Relaxed surfaces of Si3La4 (I-43d)

Miller indices refer to the conventional cell with roughly a = 9.2 Å. A slab's termination, or an adsorbate's site, needn't be the most stable one. Unless it was free, the lattice is the bulk crystal's, which may come from another functional.

A (100) slab (24 La and 18 Si atoms), relaxed in r2SCAN:
42
Lattice="9.3466 0 0 0 9.3466 0 0 0 29.6599" pbc="T T F"
La 1.356 9.055 8.002
La 8.231 4.026 8.597
Si 0.117 6.653 9.155
Si 8.71 1.171 9.427
La 6.626 7.794 9.551
La 3.046 6.313 9.719
Si 5.704 4.767 10.017
Si 3.503 9.284 10.049
La 2.554 2.859 10.716
La 6.022 1.773 10.917
Si 8.997 2.477 11.413
La 0.501 8.805 11.763
La 8.625 5.395 11.954
Si 2.264 5.792 12.519
Si 6.904 8.173 12.467
La 5.212 5.271 13.068
La 3.907 8.689 13.13
Si 4.549 2.33 13.627
La 7.519 1.711 14.246
La 1.605 2.951 14.193
Si 1.083 0 14.83
Si 8.059 4.673 14.83
La 7.519 7.635 15.414
La 1.605 6.395 15.467
Si 4.549 7.017 16.033
La 3.907 0.658 16.529
La 5.212 4.076 16.592
Si 2.264 3.554 17.141
Si 6.904 1.174 17.193
La 8.625 3.951 17.706
La 0.501 0.541 17.897
Si 8.997 6.869 18.247
La 6.022 7.574 18.743
La 2.554 6.487 18.944
Si 3.503 0.062 19.611
Si 5.704 4.58 19.643
La 3.046 3.034 19.941
La 6.626 1.553 20.109
Si 8.71 8.176 20.233
Si 0.117 2.694 20.505
La 8.231 5.32 21.063
La 1.356 0.291 21.658

A (100) slab (24 La and 18 Si atoms), relaxed in r2SCAN with the first 17 atoms held:
42
Lattice="9.3466 0 0 0 9.3466 0 0 0 29.113" pbc="T T F"
La 1.715 6.389 11.946
La 7.631 7.631 11.946
Si 4.673 7.01 12.493
La 4.052 0.621 13.04
La 5.295 4.052 13.04
Si 7.01 1.168 13.662
Si 2.337 3.505 13.662
La 0.621 0.621 14.283
La 8.725 4.052 14.283
Si 0 7.01 14.83
La 2.958 6.389 15.377
La 6.389 7.631 15.377
Si 3.505 0 15.998
Si 5.842 4.673 15.998
La 6.389 1.715 16.62
La 2.958 2.958 16.62
Si 0 2.337 17.167
Si 0 2.337 8.216
La 8.93 5.251 8.467
La 0.417 8.769 8.467
Si 2.317 6.319 9.034
Si 7.03 7.701 9.034
La 5.19 5.251 9.61
La 4.157 8.769 9.61
Si 4.673 2.337 10.461
La 7.605 1.744 10.614
La 1.742 2.93 10.614
Si 1.188 0.007 11.362
Si 8.159 4.666 11.362
La 8.792 5.321 17.629
La 0.555 8.699 17.629
Si 2.43 5.879 18.38
Si 6.917 8.141 18.38
La 5.352 5.229 18.932
La 3.994 8.791 18.932
Si 4.673 2.337 19.299
La 7.648 1.851 19.932
La 1.699 2.822 19.932
Si 8.611 4.788 20.609
Si 0.735 9.232 20.609
La 1.679 6.493 21.125
La 7.667 7.527 21.125

A (211) slab (24 La and 18 Si atoms), relaxed in r2SCAN with the first 18 atoms held:
42
Lattice="8.0944 0 0 0 13.2181 0 0 0 26.7016" pbc="T T F"
La 3.688 0 11.25
La 7.736 6.609 11.25
La 5.037 9.035 11.636
La 0.99 10.792 11.636
La 2.425 3.305 12.143
La 6.473 3.305 12.143
Si 0.675 0.826 12.62
Si 4.722 5.783 12.62
La 2.339 7.488 13.544
La 6.387 12.339 13.544
Si 7.42 9.087 13.574
Si 3.373 10.74 13.574
Si 4.722 1.652 14.051
Si 0.675 4.957 14.051
La 2.339 0 15.066
La 6.387 6.609 15.066
La 7.736 2.426 15.451
La 3.688 4.183 15.451
La 2.519 1.998 8.049
La 6.567 4.611 8.049
La 7.913 9.764 8.497
La 3.866 10.064 8.497
Si 5.863 7.484 8.778
Si 1.815 12.343 8.778
Si 4.791 2.754 9.648
Si 0.744 3.855 9.648
La 7.577 0.798 9.79
La 3.53 5.811 9.79
Si 1.97 8.369 10.168
Si 6.017 11.458 10.168
La 1.075 9.861 16.237
La 5.122 9.966 16.237
Si 3.342 7.294 16.39
Si 7.389 12.533 16.39
Si 2.103 2.442 17.275
Si 6.15 4.167 17.275
La 4.902 1.05 17.426
La 0.855 5.559 17.426
Si 7.244 8.033 17.661
Si 3.197 11.794 17.661
La 0.999 0.102 18.649
La 5.046 6.507 18.649

A (310) slab (32 La and 24 Si atoms), relaxed in r2SCAN with the first 25 atoms held:
56
Lattice="9.3466 0 0 -4.6733 14.7783 0 0 0 27.1167" pbc="T T F"
La 0.621 2.17 11.908
Si -2.337 7.759 11.884
Si 0 11.453 11.884
La 4.052 6.996 12.206
La 1.715 14.385 12.206
La 4.052 3.349 12.301
Si 1.168 5.172 12.253
La -2.958 10.738 12.301
Si 7.01 2.586 12.623
La 0.621 8.175 12.599
Si 4.673 13.67 12.623
La -1.715 13.992 13.385
Si 3.505 9.606 13.731
La 7.631 5.22 14.077
Si 2.337 1.847 14.84
Si 4.673 5.542 14.84
La 0.621 11.037 14.863
La 8.725 1.085 15.162
La 6.389 8.474 15.162
Si 1.168 14.039 15.209
La 1.715 4.827 15.256
La 4.052 12.216 15.256
La 5.295 2.264 15.555
Si 0 7.759 15.579
Si -2.337 11.453 15.579
Si -1.216 6.836 8.203
La 2.971 2.401 8.391
La 5.35 8.019 8.931
Si 0.198 2.698 9.054
La 1.562 5.623 9.213
Si 2.27 13.781 9.264
La 6.558 1.934 9.391
La -0.533 9.312 9.413
Si -3.148 11.137 9.373
La -0.575 12.956 9.362
Si 4.549 4.671 9.577
La -4.151 14.069 9.611
Si 2.438 8.408 9.957
La 7.57 5.137 10.452
Si 3.489 0.726 10.741
La 2.985 11.147 10.969
La 2.941 8.048 16.459
Si 8.115 3.68 16.783
La -1.753 14.192 16.921
Si 2.314 10.781 17.606
La 5.19 5.165 17.82
La -0.659 9.857 17.776
Si 4.651 14.503 17.905
La 1.874 2.522 18.03
La -0.572 6.241 18.127
La 1.756 13.65 18.107
Si 2.266 5.442 18.208
Si 6.189 8.142 18.16
Si 4.801 1.543 18.431
La 5.159 11.022 18.356
La 7.604 1.987 19.088

A (321) slab (40 La and 30 Si atoms), relaxed in r2SCAN with the first 31 atoms held:
70
Lattice="8.0944 0 0 -2.6981 20.191 0 0 0 29.4586" pbc="T T F"
Si 0.675 14.963 12.211
La 5.037 6.444 12.484
La 3.688 16.539 12.484
Si 4.722 3.065 12.836
La 0.99 8.17 12.816
La 3.688 10.625 12.896
Si 2.024 18.929 13.46
Si 0.675 1.983 14.085
La 2.339 4.564 14.065
La -0.359 17.115 14.145
Si -0.675 6.129 14.397
Si 0.675 11.177 14.397
La -1.622 13.701 14.397
La 2.425 13.701 14.397
Si 3.373 7.752 14.709
La 6.387 9.328 14.982
La 5.037 19.424 14.982
La 3.688 0.959 15.314
Si 4.722 16.045 15.334
La 6.387 3.414 15.394
Si 4.722 11.718 15.958
La 2.339 9.904 16.643
Si 0.675 14.963 16.583
La 2.339 17.544 16.563
Si 3.373 3.966 16.895
La 1.076 6.49 16.895
La 5.124 6.49 16.895
Si -0.675 19.109 16.895
Si 6.071 0.541 17.207
La 0.99 2.117 17.48
La -0.359 12.213 17.48
La 6.554 2.774 8.194
La 4.843 19.14 9.137
Si 5.826 5.481 9.409
Si 3.547 16.399 9.381
Si 4.881 0.614 9.458
La -0.171 7.776 9.552
La 3.865 8.048 9.611
Si 0.606 1.874 9.821
La 3.499 3.553 10.003
La 2.519 13.65 10.081
Si 1.809 10.188 10.317
La -1.827 15.43 10.43
La 1.164 17.977 10.499
Si 2.015 6.053 10.954
Si 6.06 9.096 11.542
La -0.374 4.205 11.644
La -0.444 11.687 11.619
Si -1.897 18.282 11.735
La 2.424 0.707 11.883
La 6.505 0.793 11.964
Si 4.728 13.413 11.983
Si -0.73 9.015 17.789
La 3.712 13.944 17.795
La -1.704 16.351 17.821
Si 7.396 4.532 18.295
La 5.099 2.715 19.033
Si 3.098 7.734 18.972
La 4.88 10.414 19.082
Si 2.136 11.833 19.252
Si 3.403 16.869 19.344
La 1.103 19.258 19.411
La 5.376 19.362 19.433
Si 6.155 13.542 19.616
La 1.971 4.717 19.69
La 0.872 14.881 19.937
Si 2.426 1.689 20.035
La 0.965 9.301 20.149
Si -0.824 17.315 20.637
La 5.097 15.615 21.372
